Relaxed structures from a DFT study of interstitial Al in HfZrO4 (P21)

They can include metastable forms and reference structures, such as a clean host or a free molecule. Learned potentials proposed many of the starting structures, and made any amorphous part.

A periodic cell (AlHf16O64Zr16, charge +3), relaxed in r2SCAN:
97
Lattice="-0.0046 0 10.5321 10.0993 0 5.2652 -0.0023 10.1551 5.266" pbc="T T T"
O 2.201 0.659 1.95
Zr 1.28 2.475 2.555
Zr 3.92 0.019 2.843
O 2.955 3.23 3.403
O 0.06 6.277 3.471
O 5.309 1.229 3.923
O 0.243 1.282 3.959
O 0.204 3.796 4.106
O 2.796 5.853 4.518
O 8.003 0.68 4.616
O 2.878 0.757 4.58
Hf 3.921 2.502 5.162
Hf 1.189 5.064 5.411
O 2.283 3.319 6.022
O 2.205 8.338 5.986
O 7.422 3.384 6.152
O 4.932 1.237 6.488
O 9.956 1.21 6.547
O 4.824 6.318 6.456
O 4.926 3.767 6.723
O 7.258 5.886 7.119
O 7.273 0.693 7.195
O 2.207 0.758 7.201
O 2.141 5.772 7.169
Zr 6.173 7.616 7.677
Zr 6.251 2.477 7.766
Zr 1.259 2.554 7.77
Zr 1.382 7.592 7.773
Zr 8.82 4.865 7.908
Zr 3.879 5.059 8.049
Zr 8.986 0.1 8.153
O 2.981 8.38 8.644
O 7.946 3.158 8.722
O 2.89 3.312 8.728
O 5.192 6.321 9.114
O 5.248 1.237 9.157
O 0.258 1.3 9.197
O 5.304 3.791 9.377
O 0.165 3.876 9.362
O 0.203 8.871 9.417
O 5.321 8.855 9.354
O 7.823 5.756 9.649
O 2.717 5.964 9.711
Hf 8.906 7.495 9.831
O 2.87 0.71 9.854
O 7.927 0.766 9.878
Hf 3.95 2.486 10.387
Hf 8.982 2.56 10.438
Hf 3.926 7.625 10.357
Hf 1.35 4.91 10.734
Hf 6.247 5.086 10.696
Hf 1.194 10.141 10.727
Hf 6.325 10.119 10.706
O 7.507 8.23 11.241
O 2.289 8.415 11.238
O 2.317 3.207 11.327
O -0.003 6.295 11.381
O 9.889 6.468 11.359
O 7.459 3.528 11.492
O 4.916 6.335 11.738
O 4.898 1.256 11.776
O 9.947 1.285 11.79
O 4.942 3.796 11.948
O 4.933 8.884 11.912
O 10.024 3.819 11.974
O 9.945 8.833 12.138
O 7.26 0.755 12.429
O 2.276 5.762 12.401
O 7.406 6.048 12.447
Al 8.74 7.44 12.491
Zr 1.258 7.58 12.883
Zr 6.202 2.476 13.034
Zr 6.044 7.631 13.069
Zr 8.988 0.071 13.315
Zr 8.736 4.733 13.32
Zr 3.862 10.152 13.338
Zr 3.884 5.02 13.361
O 9.781 6.576 13.802
O 7.887 8.357 13.805
O 2.928 8.305 13.85
O 7.903 3.058 14.043
O 5.208 6.312 14.404
O 5.29 3.77 14.643
O 0.246 8.864 14.553
O 5.233 8.876 14.603
O 7.86 5.718 15.073
Hf 8.917 7.546 15.6
Hf 3.852 7.609 15.624
Hf 9 2.482 15.727
Hf 6.236 5.054 16.001
Hf 1.197 10.111 15.995
Hf 6.265 10.12 15.982
O 7.224 8.329 16.416
O 10.053 3.713 17.243
O 4.854 8.883 17.193
O 9.93 8.854 17.221
O 7.851 8.461 18.986

A periodic cell (AlHf32O128Zr32, charge +3), relaxed in r2SCAN:
193
Lattice="10.1016 -10.1551 -0.0009 -10.1016 -10.1551 0.0009 -10.097 0 -10.5312" pbc="T T T"
Hf -9.14 -15.187 -10.396
Hf -3.864 -10.137 -10.352
Hf -13.977 -15.219 -10.335
Hf -19.093 -10.188 -10.346
Hf -8.916 -10.15 -10.347
Hf -13.94 -10.148 -10.348
Hf -13.805 -5.098 -10.349
Hf -8.927 -5.073 -10.349
O -7.744 -16.807 -9.896
Al -6.455 -15.439 -9.947
O -7.883 -11.957 -9.812
O -12.934 -11.908 -9.807
O -2.841 -11.948 -9.817
O -12.991 -6.871 -9.787
O -7.915 -6.873 -9.814
O -2.834 -6.866 -9.805
O -7.889 -1.763 -9.799
O -5.3 -14.038 -9.467
O -10.285 -13.93 -9.279
O -15.282 -8.864 -9.34
O -10.3 -8.882 -9.336
O -5.244 -8.89 -9.322
O -0.176 -8.869 -9.304
O -10.301 -3.796 -9.316
O -5.245 -3.788 -9.308
O -10.234 -16.485 -9.118
O -5.226 -11.45 -9.146
O -15.324 -11.402 -9.124
O -10.258 -11.417 -9.117
O -0.168 -11.411 -9.118
O -10.312 -6.346 -9.111
O -5.221 -6.34 -9.086
O -7.786 -19.37 -8.789
O -5.3 -16.4 -8.828
O -7.75 -14.639 -8.673
O -12.984 -14.503 -8.591
O -2.904 -14.504 -8.604
O -12.968 -9.409 -8.607
O -7.946 -9.448 -8.606
O -2.881 -9.436 -8.612
O -7.953 -4.375 -8.588
Zr -3.842 -12.678 -8.062
Zr -8.919 -7.604 -8.055
Zr -8.913 -17.734 -8.025
Zr -13.977 -12.681 -8.039
Zr -8.892 -12.666 -8.039
Zr -13.988 -7.599 -7.995
Zr -3.867 -7.603 -8.045
Zr -8.907 -2.551 -8.044
Zr -11.308 -15.217 -7.689
Zr -16.325 -10.148 -7.724
Zr -11.285 -10.145 -7.733
Zr -6.233 -10.148 -7.746
Zr -1.181 -10.135 -7.73
Zr -11.269 -5.063 -7.698
Zr -6.236 -5.071 -7.709
Zr -6.239 -15.235 -7.314
O -12.251 -11.98 -7.179
O -7.182 -12.013 -7.169
O -2.177 -11.975 -7.18
O -7.209 -6.915 -7.182
O -2.153 -6.901 -7.175
O -7.219 -1.79 -7.18
O -12.297 -6.867 -7.15
O -7.272 -17.041 -7.044
O -9.889 -13.975 -6.667
O -14.996 -8.883 -6.661
O -9.93 -8.882 -6.668
O -4.862 -8.894 -6.692
O 0.225 -8.876 -6.691
O -4.862 -3.808 -6.659
O -4.822 -13.942 -6.583
O -9.923 -3.801 -6.649
O -14.951 -11.417 -6.467
O -9.876 -11.433 -6.48
O -4.845 -11.416 -6.487
O 0.183 -11.415 -6.46
O -9.912 -6.337 -6.457
O -9.919 -16.497 -6.431
O -4.876 -6.352 -6.397
O -4.892 -16.523 -6.276
O -12.317 -9.392 -5.969
O -7.251 -9.42 -5.99
O -2.174 -9.409 -5.981
O 2.832 -9.43 -5.989
O -7.27 -4.306 -5.964
O -2.192 -4.331 -5.951
O -2.191 -14.492 -5.94
O -7.31 -14.404 -5.825
Hf -11.266 -12.681 -5.437
Hf -1.171 -12.696 -5.419
Hf -6.193 -12.633 -5.373
Hf -11.284 -7.609 -5.423
Hf -6.242 -7.649 -5.439
Hf -1.151 -7.626 -5.432
Hf -6.214 -2.537 -5.427
Hf -6.259 -17.83 -5.328
Hf -13.959 -10.17 -5.082
Hf -8.938 -10.151 -5.105
Hf -3.848 -10.178 -5.15
Hf 1.176 -10.17 -5.088
Hf -8.928 -5.069 -5.088
Hf -3.864 -5.084 -5.072
Hf -8.983 -15.243 -5.026
Hf -3.835 -15.227 -5.004
O -2.843 -11.967 -4.556
O 2.202 -11.955 -4.551
O -2.811 -6.892 -4.562
O -7.867 -6.831 -4.562
O -2.836 -1.788 -4.568
O -2.825 -17.01 -4.508
O -7.866 -11.903 -4.531
O 2.19 -6.86 -4.504
O -10.305 -8.884 -4.073
O -5.214 -8.921 -4.121
O -0.183 -8.892 -4.064
O -5.258 -3.842 -4.09
O -0.207 -3.797 -4.05
O -5.254 -13.955 -4.015
O -0.193 -13.954 -4.048
O 4.873 -8.909 -4.04
O -0.175 -16.492 -3.86
O -10.27 -11.423 -3.874
O -5.199 -11.427 -3.882
O -0.173 -11.427 -3.855
O 4.866 -11.443 -3.862
O -5.229 -16.51 -3.761
O -0.206 -6.354 -3.82
O -5.144 -6.38 -3.727
O -2.851 -9.474 -3.388
O -7.937 -9.428 -3.389
O 2.184 -9.422 -3.359
O -2.875 -4.347 -3.35
O -2.888 -19.604 -3.333
O -7.98 -14.55 -3.284
O -2.89 -14.504 -3.29
O 2.148 -14.525 -3.305
Zr -3.769 -7.726 -2.861
Zr -3.867 -17.763 -2.753
Zr -8.899 -12.693 -2.786
Zr -3.865 -12.67 -2.761
Zr 1.191 -12.682 -2.801
Zr -8.935 -7.622 -2.819
Zr 1.191 -7.605 -2.765
Zr -3.865 -2.541 -2.8
Zr -6.243 -10.179 -2.558
Zr -1.194 -15.233 -2.468
Zr -11.286 -10.158 -2.485
Zr -1.138 -10.163 -2.461
Zr 3.88 -10.133 -2.469
Zr -6.251 -5.12 -2.507
Zr -1.177 -5.038 -2.461
Zr -6.239 -15.208 -2.419
O -7.162 -12.043 -1.951
O -7.232 -7.017 -1.963
O -2.164 -17.054 -1.894
O -2.153 -11.964 -1.894
O 2.892 -11.97 -1.914
O 2.873 -6.895 -1.874
O -2.151 -1.825 -1.919
O -2.329 -6.765 -1.806
O -4.909 -3.797 -1.474
O -4.851 -13.939 -1.361
O 0.163 -13.949 -1.389
O -9.917 -8.89 -1.393
O 0.165 -8.876 -1.388
O 5.229 -8.871 -1.382
O -4.936 -8.801 -1.446
O 0.189 -3.799 -1.384
O 0.165 -16.506 -1.186
O -9.892 -11.424 -1.206
O -4.845 -11.372 -1.209
O 0.199 -11.415 -1.193
O 5.273 -11.39 -1.213
O 0.142 -6.345 -1.181
O -4.867 -16.487 -1.143
O -7.313 -9.592 -0.803
O -2.246 -9.346 -0.756
O -2.178 -14.487 -0.66
O 2.781 -14.481 -0.665
O 2.852 -9.422 -0.7
O 7.906 -9.416 -0.697
O -5.34 -6.12 -0.707
O -2.174 -4.269 -0.709
O 2.85 -4.319 -0.655
Hf -1.208 -17.797 -0.164
Hf -6.217 -12.671 -0.157
Hf -1.191 -12.666 -0.154
Hf 3.906 -12.586 -0.209
Hf -6.392 -7.949 -0.178
Hf -1.156 -2.513 -0.166
Hf -1.179 -7.612 -0.141
Hf 3.87 -7.608 -0.143

A periodic cell (AlHf32O128Zr32, charge +1), relaxed in r2SCAN:
193
Lattice="10.1016 -10.1551 -0.0009 -10.1016 -10.1551 0.0009 -10.097 0 -10.5312" pbc="T T T"
Hf -9.248 -15.19 -10.402
Hf -19.023 -10.144 -10.36
Hf -13.984 -10.147 -10.356
Hf -14.003 -5.118 -10.418
Hf -13.995 -15.224 -10.341
Hf -8.937 -10.131 -10.338
Hf -3.871 -10.131 -10.339
Hf -8.944 -5.065 -10.34
Al -6.648 -15.339 -9.983
O -7.833 -16.835 -9.906
O -2.86 -11.957 -9.82
O -12.972 -11.943 -9.806
O -7.892 -11.903 -9.765
O -12.973 -6.887 -9.818
O -7.91 -6.862 -9.81
O -2.872 -6.888 -9.827
O -7.901 -1.771 -9.809
O -5.447 -14.018 -9.345
O -10.344 -13.906 -9.268
O -15.324 -8.853 -9.339
O -10.303 -8.865 -9.313
O -5.248 -8.882 -9.309
O -0.173 -8.853 -9.33
O -10.329 -3.792 -9.312
O -5.259 -3.791 -9.307
O -10.32 -16.48 -9.135
O -5.323 -16.453 -9.055
O -15.342 -11.404 -9.111
O -10.282 -11.402 -9.105
O -5.224 -11.43 -9.127
O -0.183 -11.403 -9.117
O -10.304 -6.328 -9.114
O -5.244 -6.337 -9.114
O -7.917 -19.513 -8.625
O -7.86 -14.662 -8.65
O -13.018 -14.528 -8.58
O -2.977 -14.527 -8.612
O -13 -9.436 -8.59
O -7.949 -9.425 -8.586
O -2.877 -9.437 -8.605
O -7.959 -4.354 -8.59
Zr -8.905 -17.72 -8.067
Zr -3.835 -12.679 -8.054
Zr -13.985 -12.674 -8.037
Zr -8.918 -12.654 -8.032
Zr -13.975 -7.612 -8.048
Zr -8.929 -7.585 -8.048
Zr -3.876 -7.595 -8.048
Zr -8.926 -2.523 -8.043
Zr -11.328 -15.209 -7.675
Zr -16.34 -10.132 -7.73
Zr -11.291 -10.13 -7.722
Zr -6.244 -10.134 -7.718
Zr -1.164 -10.124 -7.731
Zr -11.312 -5.054 -7.725
Zr -6.246 -5.061 -7.719
Zr -6.212 -15.211 -7.384
O -12.259 -11.979 -7.174
O -7.197 -12.015 -7.161
O -2.171 -11.979 -7.18
O -12.282 -6.899 -7.171
O -7.212 -6.898 -7.174
O -2.149 -6.907 -7.186
O -7.224 -1.806 -7.17
O -7.223 -17.056 -7.11
O -9.897 -13.96 -6.65
O -14.983 -8.872 -6.657
O -9.926 -8.871 -6.655
O -4.868 -8.876 -6.669
O 0.21 -8.857 -6.682
O -9.936 -3.793 -6.661
O -4.88 -3.797 -6.652
O -4.826 -13.925 -6.567
O -9.904 -16.486 -6.462
O -14.958 -11.413 -6.452
O -9.892 -11.419 -6.468
O -4.856 -11.403 -6.462
O -9.926 -6.322 -6.461
O -4.849 -6.333 -6.473
O -4.86 -16.498 -6.381
O 0.18 -11.404 -6.448
O -12.309 -9.403 -5.952
O -7.246 -9.429 -5.959
O -2.183 -9.409 -5.969
O -2.203 -14.492 -5.949
O -7.278 -14.442 -5.869
O 2.852 -9.431 -5.943
O -7.258 -4.323 -5.947
O -2.204 -4.32 -5.944
Hf -6.247 -17.808 -5.371
Hf -11.278 -12.677 -5.422
Hf -1.167 -12.692 -5.414
Hf -6.204 -12.624 -5.367
Hf -11.278 -7.6 -5.426
Hf -6.216 -7.604 -5.426
Hf -1.155 -7.618 -5.437
Hf -6.221 -2.533 -5.41
Hf -13.973 -10.159 -5.081
Hf -3.856 -10.158 -5.105
Hf 1.175 -10.163 -5.073
Hf -8.931 -10.144 -5.09
Hf -8.917 -5.08 -5.071
Hf -3.911 -5.062 -5.075
Hf -8.981 -15.231 -5.04
Hf -3.855 -15.214 -5.027
O -2.863 -11.98 -4.56
O -7.926 -6.897 -4.582
O -2.824 -6.859 -4.585
O -2.838 -17.002 -4.529
O 2.196 -11.961 -4.536
O -7.902 -11.935 -4.536
O 2.198 -6.86 -4.533
O -2.848 -1.789 -4.549
O -0.199 -13.967 -4.058
O -10.305 -8.879 -4.062
O -5.23 -8.894 -4.081
O -0.186 -8.883 -4.059
O -5.227 -3.777 -4.054
O -5.271 -13.946 -4.017
O 4.865 -8.883 -4.044
O -0.222 -3.797 -4.043
O -0.191 -16.503 -3.858
O -10.286 -11.419 -3.864
O -5.231 -11.41 -3.854
O -5.239 -6.343 -3.903
O -0.177 -6.336 -3.864
O -5.239 -16.497 -3.825
O -0.174 -11.436 -3.834
O 4.863 -11.408 -3.846
O -2.863 -9.497 -3.36
O -2.897 -19.595 -3.329
O 2.156 -14.555 -3.289
O -7.978 -14.533 -3.302
O -2.918 -14.506 -3.305
O -7.957 -9.455 -3.349
O 2.167 -9.422 -3.338
O -2.908 -4.382 -3.321
Zr -3.814 -7.639 -2.874
Zr -3.883 -17.759 -2.774
Zr -8.932 -12.686 -2.774
Zr -3.892 -12.663 -2.764
Zr 1.207 -12.721 -2.777
Zr -8.93 -7.63 -2.814
Zr 1.176 -7.598 -2.773
Zr -3.887 -2.541 -2.791
Zr -1.228 -15.242 -2.494
Zr -11.294 -10.16 -2.473
Zr -6.255 -10.153 -2.463
Zr 3.872 -10.108 -2.462
Zr -6.251 -15.218 -2.435
Zr -1.161 -10.147 -2.45
Zr -1.202 -5.084 -2.447
Zr -6.213 -5.176 -2.343
O -7.163 -7.006 -1.992
O -2.051 -6.98 -1.967
O -2.183 -17.068 -1.909
O -7.214 -11.995 -1.91
O -2.176 -11.974 -1.901
O 2.884 -11.925 -1.901
O 2.892 -6.919 -1.901
O -2.163 -1.839 -1.917
O -4.874 -13.958 -1.374
O 0.073 -13.951 -1.412
O -9.936 -8.89 -1.405
O -4.852 -8.942 -1.435
O 0.197 -8.886 -1.379
O 5.231 -8.86 -1.377
O -4.917 -3.768 -1.35
O 0.162 -3.803 -1.381
O -4.557 -6.482 -1.345
O -4.871 -16.487 -1.176
O 0.146 -16.517 -1.217
O -9.91 -11.419 -1.189
O -4.869 -11.433 -1.181
O 0.196 -11.429 -1.168
O 5.263 -11.372 -1.206
O 0.213 -6.336 -1.18
O -2.204 -14.507 -0.661
O -7.267 -9.409 -0.715
O -2.193 -9.429 -0.681
O 2.859 -9.42 -0.672
O 7.897 -9.427 -0.693
O -2.226 -4.342 -0.703
O 2.837 -4.33 -0.675
O 2.597 -14.305 -0.644
Hf -6.117 -7.63 -0.296
Hf -1.224 -17.805 -0.17
Hf -1.223 -12.648 -0.164
Hf 3.871 -12.533 -0.18
Hf -1.182 -7.613 -0.167
Hf -1.184 -2.535 -0.17
Hf -6.236 -12.689 -0.146
Hf 3.865 -7.604 -0.142

A periodic cell (AlHf32O128Zr32, charge -1), relaxed in r2SCAN:
193
Lattice="10.1016 -10.1551 -0.0009 -10.1016 -10.1551 0.0009 -10.097 0 -10.5312" pbc="T T T"
Hf -8.835 -15.26 -10.475
Hf -13.984 -15.195 -10.382
Hf -13.984 -10.131 -10.394
Hf -8.934 -10.115 -10.37
Hf -3.865 -10.111 -10.373
Hf -8.934 -5.059 -10.369
Hf -19.031 -10.152 -10.324
Hf -13.99 -5.093 -10.347
O -12.941 -11.955 -9.852
O -7.779 -17.141 -9.825
O -7.872 -11.869 -9.826
O -2.819 -11.917 -9.828
O -13 -6.863 -9.825
O -7.908 -6.852 -9.838
O -2.859 -6.854 -9.844
O -7.894 -1.766 -9.793
O -15.402 -8.776 -9.469
O -10.257 -13.96 -9.386
O -5.233 -13.908 -9.325
O -10.31 -8.857 -9.331
O -0.219 -8.872 -9.294
O -5.244 -8.849 -9.343
O -10.3 -3.788 -9.332
O -5.252 -3.764 -9.343
O -10.286 -16.462 -9.153
O -15.311 -11.361 -9.144
O -10.28 -11.407 -9.147
O -5.204 -11.376 -9.144
O -0.155 -11.403 -9.105
O -10.301 -6.327 -9.131
O -5.235 -6.312 -9.14
O -5.312 -16.444 -8.992
O -7.921 -14.491 -8.681
O -7.826 -19.342 -8.576
Al -6.564 -17.807 -8.6
O -13.004 -14.507 -8.622
O -2.903 -14.511 -8.616
O -13.032 -9.467 -8.605
O -7.947 -9.409 -8.618
O -2.896 -9.433 -8.614
O -7.951 -4.361 -8.608
Zr -13.973 -12.654 -8.085
Zr -8.914 -12.682 -8.115
Zr -3.852 -12.646 -8.083
Zr -8.926 -7.582 -8.07
Zr -3.871 -7.579 -8.078
Zr -9.184 -17.73 -8.002
Zr -14.002 -7.636 -7.993
Zr -8.897 -2.528 -8.038
Zr -11.303 -15.182 -7.757
Zr -6.242 -10.122 -7.752
Zr -6.228 -15.033 -7.693
Zr -1.217 -10.168 -7.726
Zr -11.294 -10.139 -7.738
Zr -11.299 -5.068 -7.72
Zr -6.234 -5.049 -7.746
Zr -16.196 -10.098 -7.631
O -7.399 -16.878 -7.267
O -12.247 -12.002 -7.206
O -7.178 -12.001 -7.222
O -2.148 -11.986 -7.185
O -12.265 -6.892 -7.154
O -7.199 -6.898 -7.2
O -2.136 -6.919 -7.22
O -7.225 -1.787 -7.161
O -9.908 -13.968 -6.705
O -9.897 -8.87 -6.685
O -4.874 -8.86 -6.711
O -9.92 -3.806 -6.662
O -4.871 -3.799 -6.685
O -4.826 -13.89 -6.635
O 0.156 -8.898 -6.645
O -9.895 -11.435 -6.509
O -4.841 -11.38 -6.503
O -14.685 -8.983 -6.482
O -9.892 -6.336 -6.471
O -4.836 -6.324 -6.484
O -4.899 -16.448 -6.44
O -14.925 -11.454 -6.442
O 0.192 -11.416 -6.449
O 0.12 -6.326 -6.43
O -2.197 -14.486 -5.959
O -7.248 -14.434 -5.952
O -7.241 -9.424 -5.966
O -2.207 -9.395 -5.985
O -7.251 -4.324 -5.983
O -2.204 -4.332 -5.985
O -12.187 -9.481 -5.921
O 2.882 -9.429 -5.932
Hf -6.194 -17.829 -5.542
Hf -11.253 -12.698 -5.456
Hf -6.203 -7.599 -5.46
Hf -1.162 -12.697 -5.419
Hf -6.204 -12.633 -5.424
Hf -11.261 -7.61 -5.426
Hf -1.211 -7.61 -5.402
Hf -6.233 -2.52 -5.444
Hf -8.906 -15.239 -5.101
Hf -3.88 -15.219 -5.073
Hf -8.957 -10.168 -5.14
Hf -3.865 -10.153 -5.12
Hf 1.182 -10.151 -5.082
Hf -8.931 -5.07 -5.084
Hf -3.892 -5.033 -5.112
Hf -13.913 -10.175 -5.025
O -2.838 -17.024 -4.563
O -7.92 -11.982 -4.604
O -2.835 -11.945 -4.572
O 2.215 -11.909 -4.558
O -7.876 -6.887 -4.569
O 2.22 -6.883 -4.618
O -2.868 -6.836 -4.589
O -2.821 -1.847 -4.557
O -5.254 -13.93 -4.06
O -0.187 -13.946 -4.065
O -10.302 -8.874 -4.059
O -5.185 -8.862 -4.146
O -0.19 -8.869 -4.071
O -5.224 -3.754 -4.075
O -0.195 -3.819 -4.092
O 4.851 -8.853 -4.031
O -0.147 -16.487 -3.871
O -10.297 -11.429 -3.885
O -5.214 -11.398 -3.912
O -0.17 -11.405 -3.858
O 4.896 -11.399 -3.851
O -5.275 -6.293 -3.892
O -0.18 -6.345 -3.854
O -5.21 -16.459 -3.843
O 2.202 -14.412 -3.414
O -8.053 -9.606 -3.381
O -2.851 -9.415 -3.383
O -2.871 -19.597 -3.312
O -7.964 -14.548 -3.342
O -2.889 -14.511 -3.338
O 2.147 -9.434 -3.334
O -2.901 -4.377 -3.342
Zr -3.888 -7.588 -2.859
Zr -3.893 -17.736 -2.808
Zr -8.91 -12.68 -2.817
Zr -3.869 -12.664 -2.799
Zr 1.201 -12.652 -2.795
Zr -8.796 -7.71 -2.844
Zr 1.2 -7.594 -2.814
Zr -3.835 -2.509 -2.791
Zr -6.232 -15.201 -2.472
Zr -1.165 -15.247 -2.476
Zr -11.237 -10.127 -2.463
Zr -6.258 -10.096 -2.526
Zr -1.181 -10.125 -2.465
Zr 3.883 -10.101 -2.478
Zr -1.191 -5.068 -2.47
Zr -6.225 -4.934 -2.482
O -2.181 -17.066 -1.928
O -7.212 -12.045 -1.947
O -2.149 -11.969 -1.939
O 2.914 -11.925 -1.932
O -2.178 -6.904 -1.929
O 2.894 -6.89 -1.933
O -2.126 -1.824 -1.923
O -7.531 -6.421 -1.777
O 0.21 -13.973 -1.437
O -4.87 -13.944 -1.403
O -9.876 -8.874 -1.364
O -4.734 -8.933 -1.437
O 0.185 -8.854 -1.407
O 5.245 -8.848 -1.388
O -4.844 -3.762 -1.386
O 0.163 -3.792 -1.414
O -4.897 -6.323 -1.291
O -4.865 -16.472 -1.198
O 0.102 -16.488 -1.157
O -9.888 -11.405 -1.179
O -4.855 -11.417 -1.225
O 0.209 -11.409 -1.202
O 5.279 -11.375 -1.212
O 0.178 -6.327 -1.196
Hf -6.336 -7.731 -0.764
O -2.204 -14.473 -0.713
O 2.861 -14.307 -0.708
O -7.247 -9.593 -0.687
O -2.169 -9.42 -0.685
O 2.852 -9.38 -0.705
O 7.925 -9.413 -0.704
O -2.228 -4.336 -0.69
O 2.842 -4.322 -0.692
Hf -1.203 -17.754 -0.194
Hf -1.167 -12.693 -0.186
Hf -6.235 -12.647 -0.19
Hf 3.895 -12.603 -0.171
Hf -1.206 -7.596 -0.17
Hf 3.871 -7.585 -0.172
Hf -1.166 -2.532 -0.171

A periodic cell (AlHf32O128Zr32, atomic moments summing to 0.8 μB), relaxed in r2SCAN:
193
Lattice="10.1016 -10.1551 -0.0009 -10.1016 -10.1551 0.0009 -10.097 0 -10.5312" pbc="T T T"
Hf -9.242 -15.171 -10.39
Hf -13.982 -10.151 -10.356
Hf -19.019 -10.145 -10.361
Hf -14.002 -5.125 -10.417
Hf -13.999 -15.224 -10.348
Hf -8.933 -10.136 -10.338
Hf -3.867 -10.133 -10.341
Hf -8.942 -5.064 -10.344
O -7.814 -16.81 -9.868
Al -6.642 -15.313 -9.909
O -12.979 -11.956 -9.813
O -7.887 -11.896 -9.777
O -2.858 -11.949 -9.823
O -12.934 -6.886 -9.824
O -7.9 -6.858 -9.815
O -2.869 -6.885 -9.83
O -7.902 -1.774 -9.811
O -5.406 -13.995 -9.366
O -10.392 -13.91 -9.282
O -15.326 -8.874 -9.335
O -10.297 -8.868 -9.316
O -5.24 -8.877 -9.315
O -0.173 -8.854 -9.331
O -10.323 -3.792 -9.316
O -5.264 -3.796 -9.313
O -10.319 -16.482 -9.139
O -5.244 -16.501 -9.094
O -15.343 -11.416 -9.113
O -10.276 -11.41 -9.108
O -5.228 -11.421 -9.131
O -0.183 -11.404 -9.117
O -10.284 -6.326 -9.119
O -5.243 -6.338 -9.119
O -7.945 -14.579 -8.653
O -7.923 -19.522 -8.623
O -13.034 -14.539 -8.582
O -2.961 -14.528 -8.617
O -12.991 -9.458 -8.596
O -7.941 -9.411 -8.596
O -2.876 -9.434 -8.606
O -7.958 -4.355 -8.593
Zr -8.919 -17.73 -8.069
Zr -3.862 -12.7 -8.058
Zr -3.875 -7.593 -8.052
Zr -13.987 -12.68 -8.039
Zr -8.897 -12.687 -8.037
Zr -13.962 -7.622 -8.048
Zr -8.925 -7.585 -8.05
Zr -8.93 -2.527 -8.046
Zr -11.338 -15.209 -7.683
Zr -16.341 -10.14 -7.731
Zr -11.279 -10.14 -7.722
Zr -6.244 -10.125 -7.717
Zr -1.174 -10.137 -7.73
Zr -11.312 -5.064 -7.727
Zr -6.247 -5.064 -7.724
Zr -6.218 -15.292 -7.39
O -12.266 -11.981 -7.178
O -7.211 -11.96 -7.162
O -2.179 -11.988 -7.186
O -12.243 -6.915 -7.186
O -7.207 -6.898 -7.175
O -2.146 -6.915 -7.188
O -7.227 -1.816 -7.173
O -7.218 -17.105 -7.11
O -9.949 -13.954 -6.661
O -14.98 -8.909 -6.66
O -9.918 -8.875 -6.658
O -4.864 -8.873 -6.668
O 0.205 -8.866 -6.682
O -9.935 -3.797 -6.663
O -4.888 -3.803 -6.657
O -4.819 -13.932 -6.568
O -9.896 -16.488 -6.471
O -14.959 -11.43 -6.453
O -9.9 -11.42 -6.456
O -4.86 -11.403 -6.47
O -9.908 -6.324 -6.457
O -4.847 -6.335 -6.476
O -4.772 -16.584 -6.396
O 0.175 -11.411 -6.45
O -2.203 -14.506 -5.952
O -12.304 -9.407 -5.952
O -7.247 -9.412 -5.957
O -2.185 -9.415 -5.968
O -2.222 -4.324 -5.95
O -7.354 -14.355 -5.891
O 2.856 -9.449 -5.938
O -7.258 -4.33 -5.947
Hf -6.228 -17.811 -5.379
Hf -11.281 -12.68 -5.429
Hf -1.178 -12.703 -5.423
Hf -6.224 -12.639 -5.391
Hf -11.274 -7.601 -5.43
Hf -6.215 -7.601 -5.424
Hf -1.153 -7.617 -5.439
Hf -6.222 -2.538 -5.412
Hf -8.972 -15.216 -5.056
Hf -3.888 -15.223 -5.054
Hf -13.972 -10.164 -5.09
Hf -3.863 -10.165 -5.107
Hf 1.175 -10.17 -5.078
Hf -8.928 -10.145 -5.091
Hf -8.916 -5.079 -5.067
Hf -3.916 -5.064 -5.075
O -2.866 -11.983 -4.566
O -7.92 -6.893 -4.574
O -2.826 -6.864 -4.59
O -2.854 -1.794 -4.555
O -2.823 -17.008 -4.524
O 2.191 -11.969 -4.541
O -7.898 -11.917 -4.523
O 2.212 -6.845 -4.54
O -0.202 -13.967 -4.059
O -10.3 -8.878 -4.061
O -5.23 -8.894 -4.08
O -0.183 -8.884 -4.065
O -5.226 -3.777 -4.059
O -5.289 -13.952 -4.021
O 4.872 -8.885 -4.045
O -0.221 -3.794 -4.048
O -0.186 -16.502 -3.855
O -10.29 -11.418 -3.86
O -5.232 -11.413 -3.855
O 4.86 -11.409 -3.851
O -5.242 -6.344 -3.9
O -0.18 -6.339 -3.872
O -5.234 -16.499 -3.835
O -0.176 -11.438 -3.837
O -2.864 -9.499 -3.363
O -2.894 -19.601 -3.332
O 2.155 -14.552 -3.283
O -7.985 -14.532 -3.295
O -2.926 -14.512 -3.321
O -7.954 -9.447 -3.344
O 2.17 -9.421 -3.345
O -2.904 -4.384 -3.326
Zr -3.813 -7.641 -2.876
Zr -3.874 -17.759 -2.784
Zr -8.933 -12.682 -2.776
Zr -3.896 -12.671 -2.776
Zr 1.206 -12.72 -2.779
Zr -8.926 -7.625 -2.809
Zr 1.179 -7.594 -2.788
Zr -3.886 -2.542 -2.796
Zr -1.235 -15.239 -2.498
Zr -11.291 -10.158 -2.473
Zr -6.253 -10.152 -2.461
Zr -1.16 -10.147 -2.455
Zr 3.874 -10.107 -2.466
Zr -1.197 -5.084 -2.453
Zr -6.255 -15.219 -2.445
Zr -6.214 -5.174 -2.32
O -7.167 -6.999 -1.97
O -2.046 -6.985 -1.975
O -2.176 -17.069 -1.908
O -7.218 -11.989 -1.905
O -2.18 -11.975 -1.912
O 2.887 -11.926 -1.909
O 2.895 -6.923 -1.908
O -2.163 -1.838 -1.921
O -4.879 -13.959 -1.381
O 0.073 -13.949 -1.413
O -9.934 -8.888 -1.403
O -4.849 -8.939 -1.43
O 0.206 -8.888 -1.389
O 5.236 -8.86 -1.382
O -4.554 -6.48 -1.351
O -4.907 -3.77 -1.363
O 0.165 -3.802 -1.383
O -4.869 -16.488 -1.183
O 0.156 -16.513 -1.212
O -9.912 -11.419 -1.187
O -4.869 -11.435 -1.183
O 0.195 -11.427 -1.174
O 5.267 -11.373 -1.212
O 0.221 -6.335 -1.188
O -2.216 -14.506 -0.676
O -7.265 -9.405 -0.709
O -2.187 -9.437 -0.685
O 2.865 -9.422 -0.676
O 7.9 -9.422 -0.694
O -2.219 -4.342 -0.71
O 2.839 -4.332 -0.678
O 2.618 -14.31 -0.631
Hf -6.104 -7.612 -0.281
Hf -1.216 -17.798 -0.171
Hf -1.225 -12.645 -0.171
Hf 3.879 -12.533 -0.183
Hf -1.17 -7.616 -0.173
Hf -1.189 -2.539 -0.17
Hf -6.236 -12.69 -0.149
Hf 3.868 -7.606 -0.149
